Relaxed structures from a DFT study of an O dangling bond (backed by one Si) near the interface of SiO2 on Si(001) (model 2)

They can include metastable forms and reference structures, such as a clean host or a free molecule. Learned potentials proposed many of the starting structures, and made any amorphous part.

A reaction's end (H6O84Si167), relaxed in HSE06:
257
Lattice="12.1738 0 0 0 12.1738 0 0.0833 -0.0539 29.9199" pbc="T T T"
H 12.114 8.162 0.08
Si 9.054 6.95 0.226
Si 7.032 10.747 0.558
Si 4.106 5.245 0.682
O 7.838 7.917 0.707
Si 0.923 0.396 0.854
O 8.619 5.562 0.933
Si 10.046 3 1.111
O 3.896 6.796 1.087
Si 11.152 7.744 1.113
H 3.518 1.227 1.165
Si 4.907 1.754 1.239
Si 0.009 4.084 1.232
O 2.042 11.422 1.172
Si 10.908 11.627 1.303
O 2.985 9.094 1.906
Si 7.311 8.844 1.967
Si 6.146 0.049 2.229
Si 8.734 4.591 2.246
Si 1.125 2.332 2.314
Si 4.737 3.754 2.382
Si 3.545 7.647 2.432
Si 9.916 1.144 2.504
Si 12.048 6.056 2.477
Si 10.993 9.636 2.497
Si 2.514 10.556 2.474
Si 6.736 4.271 3.545
Si 5.586 8.005 3.529
Si 9.027 9.185 3.643
Si 4.355 11.491 3.628
Si 7.925 0.656 3.653
Si 2.955 2.999 3.688
Si 1.793 6.669 3.711
Si 10.27 5.455 3.835
Si 0.637 10.213 3.847
Si 11.643 1.81 3.89
Si 6.129 6.124 4.906
Si 3.677 1.159 4.982
Si 7.306 2.477 4.999
Si 4.938 9.714 5.034
Si 8.49 10.992 5.033
Si 2.39 4.832 5.057
Si 9.635 7.345 5.057
Si 0.047 12.101 5.139
Si 10.969 3.653 5.169
Si 1.223 8.419 5.18
Si 4.29 5.475 6.312
Si 1.894 0.559 6.422
Si 5.485 1.827 6.355
Si 9.11 3.03 6.433
Si 7.854 6.698 6.414
Si 11.499 7.881 6.44
Si 3.102 9.088 6.413
Si 6.704 10.357 6.417
Si 10.335 11.535 6.412
Si 0.617 4.268 6.492
Si 6.095 0.011 7.743
Si 4.881 3.656 7.719
Si 3.68 7.265 7.749
Si 9.739 1.19 7.765
Si 1.251 2.395 7.773
Si 8.499 4.868 7.77
Si 12.142 6.085 7.822
Si 7.278 8.526 7.774
Si 10.938 9.723 7.785
Si 2.482 10.916 7.777
Si 7.922 0.58 9.111
Si 11.586 1.774 9.117
Si 3.068 3.034 9.115
Si 6.686 4.245 9.127
Si 1.833 6.711 9.121
Si 5.464 7.912 9.133
Si 9.108 9.114 9.126
Si 0.621 10.328 9.114
Si 4.292 11.569 9.12
Si 10.318 5.457 9.156
Si 3.668 1.2 10.49
Si 7.289 2.385 10.462
Si 10.945 3.594 10.459
Si 2.443 4.871 10.453
Si 6.1 6.096 10.474
Si 9.726 7.313 10.489
Si 1.226 8.532 10.504
Si 4.87 9.754 10.486
Si 8.528 10.942 10.487
Si 12.196 12.129 10.507
Si 9.119 2.954 11.806
Si 0.602 4.247 11.779
Si 4.274 5.48 11.81
Si 7.911 6.727 11.848
Si 11.545 7.936 11.848
Si 6.696 10.366 11.834
Si 1.86 0.561 11.868
Si 5.487 1.786 11.861
Si 3.045 9.185 11.859
Si 10.365 11.498 11.863
Si 1.249 2.438 13.125
Si 8.502 4.817 13.079
Si 12.123 6.066 13.118
Si 3.689 7.335 13.131
Si 9.712 1.129 13.2
Si 4.907 3.654 13.162
Si 7.352 8.6 13.208
Si 10.982 9.719 13.315
Si 2.432 10.941 13.341
Si 6.034 12.121 13.256
Si 11.599 1.789 14.432
Si 10.273 5.418 14.448
Si 1.801 6.739 14.362
Si 3.084 3.034 14.478
Si 6.745 4.259 14.513
Si 5.519 7.959 14.497
Si 7.874 0.51 14.586
Si 9.135 9.164 14.69
Si 4.268 11.495 14.74
Si 0.602 10.343 14.756
Si 2.548 4.98 15.662
Si 7.401 2.434 15.837
Si 10.972 3.591 15.759
Si 6.36 6.2 15.789
Si 9.403 7.108 15.845
Si 3.665 1.283 15.94
Si 12.155 0.145 15.999
Si 1.157 8.342 15.96
Si 4.861 9.563 16.105
Si 8.489 10.981 16.145
O 7.872 6.65 16.408
Si 0.616 4.479 16.915
Si 4.229 6.031 16.993
Si 11.482 7.277 17.108
Si 10.107 0.273 17.226
Si 5.562 1.986 17.176
Si 9.352 2.597 17.167
Si 1.794 0.922 17.325
Si 3.21 8.211 17.27
Si 6.746 9.963 17.534
O 12.119 5.842 17.557
O 5.318 3.34 18.041
O 6.001 0.85 18.24
H 2.163 11.974 18.223
Si 1.467 3.013 18.484
O 11.325 8.043 18.523
O 9.128 3.359 18.628
Si 4.276 4.408 18.665
O 2.992 8.488 18.88
O 2.9 3.615 18.998
Si 6.017 11.613 19.009
O 9.952 10.161 19.136
O 8.833 7.872 19.437
Si 7.28 8.409 19.352
Si 10.505 11.658 19.383
O 6.26 7.137 19.497
Si 10.255 8.642 19.544
O 4.534 11.372 19.626
O 0.493 2.956 19.777
O 12.069 11.706 19.853
O 4.883 4.943 20.063
Si 8.913 3.206 20.229
O 7.064 11.705 20.245
O 7.91 1.977 20.503
Si 2.939 8.309 20.489
O 9.648 0.053 20.635
Si 5.387 6.361 20.64
H 7.049 9.23 20.561
O 2.332 0.019 20.805
O 10.331 2.889 20.927
O 1.447 7.894 20.949
Si 8.127 0.462 21.014
O 8.257 4.492 20.971
O 4.077 7.258 20.988
O 10.989 8.669 20.971
Si 3.652 11.258 20.968
Si 11.912 2.775 21.18
O 3.236 9.724 21.187
Si 0.755 12.121 21.172
Si 12.203 7.918 21.73
O 0.192 1.338 21.757
O 11.706 6.39 21.832
O 6.319 5.983 21.917
O 4.539 11.685 22.239
O 0.126 3.871 22.28
Si 7.346 4.777 22.295
O 0.627 11.011 22.31
H 7.947 0.329 22.461
O 6.586 3.407 22.731
Si 12.002 5.291 22.962
O 0.129 8.654 23.179
O 8.244 5.2 23.58
Si 12.214 10.225 23.57
O 4.978 1.559 23.732
O 1.14 5.785 23.741
Si 4.61 -0.003 23.767
O 10.699 10.74 23.82
O 10.802 5.283 24.021
Si 6.11 2.643 24.077
O 3.166 11.93 24.459
Si 9.412 4.793 24.633
O 5.719 11.389 24.624
O 7.325 1.864 24.824
O 9.538 3.185 24.798
O 8.197 10.609 24.806
O 0.96 10.526 24.877
O 5.553 6.346 24.966
O 6.286 8.869 24.971
O 5.467 3.74 25.052
O 3.198 5.178 25.072
Si 9.71 11.088 25.051
O 9.636 0.531 25.24
Si 1.621 5.408 25.22
Si 6.711 10.373 25.369
Si 8.812 1.911 25.469
Si 4.718 5.071 25.52
Si 2.369 11.01 25.511
O 0.888 4.017 25.655
Si 6 7.587 25.894
O 3.261 9.745 25.954
O 9.182 5.502 26.073
O 1.271 6.642 26.207
O 10.297 10.185 26.253
O 2.819 2.482 26.435
H 3.104 1.583 26.604
O 7.332 7.245 26.74
Si 1.295 2.905 26.762
O 0.352 1.564 26.889
O 4.803 7.903 26.931
O 2.13 11.875 26.864
O 6.636 10.533 26.996
O 8.722 2.183 27.056
O 4.76 5.137 27.129
Si 8.262 6.047 27.289
Si 3.699 8.993 27.328
O 11.991 8.478 27.512
Si 1.071 7.42 27.61
Si 11.114 9.851 27.592
Si 0.85 0.237 27.707
O 7.323 4.827 27.793
O 12.035 11.158 27.863
O 2.394 8.294 27.97
O 5.541 2.894 28.096
O 1.173 3.671 28.162
Si 5.791 4.484 28.166
O 5.45 0.272 28.294
O 4.408 10.026 28.364
Si 5.814 10.855 28.384
O 9.35 0.136 28.524
O 9.132 6.626 28.533
Si 8.869 1.68 28.567
O 0.895 6.254 28.735
O 10.008 9.773 28.792
Si 5.865 1.645 29.061
O 1.241 0.723 29.199
O 7.461 1.678 29.349
Si 1.302 4.772 29.311
O 9.836 2.648 29.425
O 5.477 5.1 29.619
Si 9.405 11.081 29.615
O 2.855 4.744 29.805

A reaction's end (H6O84Si167), relaxed in HSE06:
257
Lattice="12.1738 0 0 0 12.1738 0 0.0833 -0.0539 29.9199" pbc="T T T"
H 12.125 8.204 0.102
Si 9.078 6.97 0.226
Si 7.037 10.714 0.509
Si 4.022 5.183 0.616
O 7.845 7.922 0.704
Si 0.921 0.389 0.837
O 8.636 5.579 0.929
O 3.886 6.74 1.045
Si 10.01 3.014 1.14
Si 11.162 7.763 1.121
Si 12.146 4.096 1.232
O 2.038 11.415 1.18
H 3.482 1.161 1.252
Si 10.908 11.628 1.308
Si 4.828 1.721 1.498
O 2.98 9.067 1.882
Si 7.305 8.836 1.965
Si 6.192 12.166 2.203
Si 1.09 2.334 2.301
Si 8.717 4.618 2.254
Si 4.678 3.811 2.426
Si 3.536 7.61 2.387
Si 9.912 1.143 2.508
Si 12.025 6.059 2.486
Si 10.983 9.643 2.508
Si 2.504 10.526 2.461
Si 5.568 7.991 3.505
Si 6.718 4.292 3.55
Si 9.016 9.188 3.647
Si 4.344 11.484 3.609
Si 7.928 0.658 3.658
Si 2.899 2.993 3.709
Si 1.785 6.659 3.698
Si 10.251 5.468 3.848
Si 0.634 10.205 3.849
Si 11.632 1.81 3.897
Si 6.111 6.134 4.915
Si 3.662 1.152 4.98
Si 7.287 2.483 4.992
Si 4.936 9.706 5.018
Si 8.478 10.989 5.039
Si 2.371 4.841 5.07
Si 9.62 7.353 5.069
Si 0.04 12.097 5.136
Si 10.953 3.656 5.17
Si 1.22 8.409 5.175
Si 4.276 5.476 6.319
Si 1.881 0.552 6.425
Si 5.471 1.826 6.351
Si 9.095 3.029 6.431
Si 7.839 6.701 6.421
Si 11.493 7.88 6.44
Si 3.095 9.09 6.404
Si 6.692 10.352 6.416
Si 10.328 11.533 6.411
Si 0.597 4.268 6.499
Si 6.081 0.008 7.739
Si 4.868 3.654 7.72
Si 9.727 1.188 7.762
Si 1.241 2.394 7.772
Si 8.484 4.866 7.77
Si 12.127 6.086 7.828
Si 3.67 7.27 7.75
Si 7.265 8.526 7.78
Si 10.93 9.721 7.785
Si 2.473 10.911 7.778
Si 7.91 0.576 9.108
Si 11.575 1.771 9.115
Si 3.056 3.032 9.117
Si 6.674 4.241 9.128
Si 1.822 6.713 9.122
Si 5.452 7.912 9.139
Si 9.099 9.112 9.126
Si 0.611 10.326 9.115
Si 4.281 11.567 9.121
Si 10.304 5.454 9.158
Si 3.658 1.198 10.491
Si 7.279 2.38 10.462
Si 10.935 3.591 10.459
Si 2.434 4.871 10.453
Si 6.089 6.092 10.476
Si 9.714 7.31 10.491
Si 1.215 8.531 10.507
Si 4.86 9.754 10.49
Si 8.518 10.939 10.487
Si 12.186 12.128 10.506
Si 9.109 2.949 11.805
Si 0.592 4.245 11.779
Si 4.264 5.477 11.812
Si 11.535 7.933 11.849
Si 6.687 10.364 11.836
Si 1.851 0.558 11.869
Si 5.477 1.782 11.862
Si 7.899 6.723 11.85
Si 3.034 9.183 11.862
Si 10.356 11.495 11.863
Si 1.24 2.436 13.125
Si 8.493 4.813 13.079
Si 12.115 6.063 13.119
Si 3.68 7.333 13.132
Si 9.703 1.125 13.2
Si 4.898 3.651 13.163
Si 7.341 8.597 13.211
Si 10.973 9.716 13.316
Si 2.422 10.939 13.343
Si 6.026 12.118 13.259
Si 11.592 1.784 14.432
Si 10.265 5.412 14.448
Si 1.793 6.735 14.363
Si 3.075 3.031 14.479
Si 6.737 4.255 14.514
Si 5.508 7.958 14.5
Si 7.867 0.506 14.587
Si 9.126 9.161 14.691
Si 4.259 11.491 14.742
Si 0.593 10.339 14.758
Si 2.541 4.978 15.663
Si 7.397 2.43 15.838
Si 10.966 3.586 15.757
Si 6.35 6.196 15.79
Si 9.395 7.103 15.844
Si 3.658 1.28 15.94
Si 12.146 0.141 16
Si 1.151 8.339 15.961
Si 4.852 9.561 16.111
Si 8.482 10.977 16.148
O 7.864 6.645 16.404
Si 0.61 4.473 16.917
Si 4.222 6.028 16.997
Si 11.475 7.274 17.107
Si 10.1 0.266 17.23
Si 5.556 1.982 17.175
Si 9.348 2.592 17.169
Si 1.788 0.916 17.324
Si 3.201 8.207 17.279
Si 6.74 9.959 17.536
O 12.11 5.837 17.553
O 5.314 3.339 18.035
O 5.994 0.844 18.235
H 2.159 11.964 18.217
Si 1.462 3.006 18.487
O 11.32 8.044 18.515
O 9.134 3.362 18.623
Si 4.273 4.403 18.668
O 2.979 8.478 18.886
O 2.896 3.607 18.992
Si 6.011 11.611 19.012
O 9.944 10.152 19.143
O 8.828 7.86 19.424
Si 7.277 8.4 19.35
Si 10.5 11.648 19.389
O 6.251 7.135 19.494
Si 10.249 8.631 19.546
O 4.531 11.365 19.624
O 0.489 2.944 19.775
O 12.065 11.698 19.845
O 4.881 4.937 20.062
Si 8.917 3.206 20.227
O 7.063 11.705 20.242
O 7.909 1.977 20.486
Si 2.932 8.303 20.5
O 9.643 0.05 20.635
Si 5.385 6.356 20.643
H 7.055 9.226 20.558
O 2.329 0.01 20.792
O 10.331 2.877 20.923
Si 8.123 0.467 21.012
O 8.267 4.495 20.965
O 4.071 7.248 20.989
O 1.44 7.896 20.961
O 10.979 8.644 20.971
Si 3.652 11.256 20.972
Si 11.913 2.763 21.184
O 3.244 9.718 21.189
Si 0.755 12.108 21.168
Si 12.195 7.905 21.745
O 0.187 1.322 21.751
O 11.711 6.375 21.849
O 6.326 5.979 21.912
O 4.539 11.694 22.236
O 0.131 3.859 22.276
Si 7.36 4.778 22.294
O 0.632 10.986 22.292
H 7.94 0.344 22.458
O 6.611 3.402 22.722
Si 12.02 5.274 22.978
O 0.102 8.651 23.187
O 8.262 5.208 23.574
Si 12.223 10.226 23.573
O 4.97 1.577 23.704
Si 4.596 0.018 23.767
O 1.15 5.767 23.754
O 10.72 10.781 23.823
O 10.815 5.256 24.032
Si 6.101 2.651 24.067
O 3.156 11.928 24.442
Si 9.417 4.806 24.643
O 5.727 11.422 24.613
O 7.307 1.863 24.828
O 8.219 10.643 24.788
O 9.508 3.204 24.853
O 5.672 6.352 24.938
O 6.319 8.897 24.921
O 0.981 10.507 24.866
O 5.473 3.77 25.02
O 3.264 5.329 25.005
Si 9.731 11.12 25.055
Si 1.671 5.363 25.221
O 9.631 0.557 25.272
Si 6.729 10.4 25.328
Si 8.784 1.92 25.492
Si 4.755 5.12 25.476
Si 2.391 10.996 25.508
O 1.082 3.924 25.622
Si 6.062 7.615 25.853
O 3.314 9.717 25.878
O 9.194 5.544 26.07
O 1.248 6.576 26.228
O 10.312 10.216 26.257
O 7.395 7.334 26.727
O 0.442 1.56 26.856
Si 1.478 2.895 26.87
O 4.852 7.902 26.881
O 2.153 11.728 26.915
O 2.963 2.521 27.013
O 6.657 10.539 26.967
O 8.629 2.168 27.088
O 4.798 5.211 27.089
Si 8.302 6.125 27.284
Si 3.716 8.966 27.257
O 12.026 8.518 27.497
Si 1.073 7.417 27.59
Si 11.16 9.899 27.585
Si 0.927 0.265 27.685
O 5.727 2.917 27.824
O 7.346 4.941 27.836
O 2.425 8.265 27.909
O 12.03 11.222 27.89
O 0.841 3.765 28.126
Si 5.817 4.515 28.086
O 5.386 0.22 28.245
O 4.42 9.974 28.334
Si 5.808 10.802 28.337
O 9.181 6.679 28.534
O 9.318 0.148 28.557
Si 8.816 1.677 28.595
Si 5.889 1.638 28.718
O 0.88 6.329 28.789
O 10.035 9.784 28.782
O 1.267 0.726 29.213
Si 1.197 4.789 29.27
O 7.359 1.616 29.355
O 9.715 2.673 29.473
O 5.406 4.911 29.593
Si 9.425 11.07 29.611
O 2.765 4.699 29.764
H 4.933 2.064 29.86
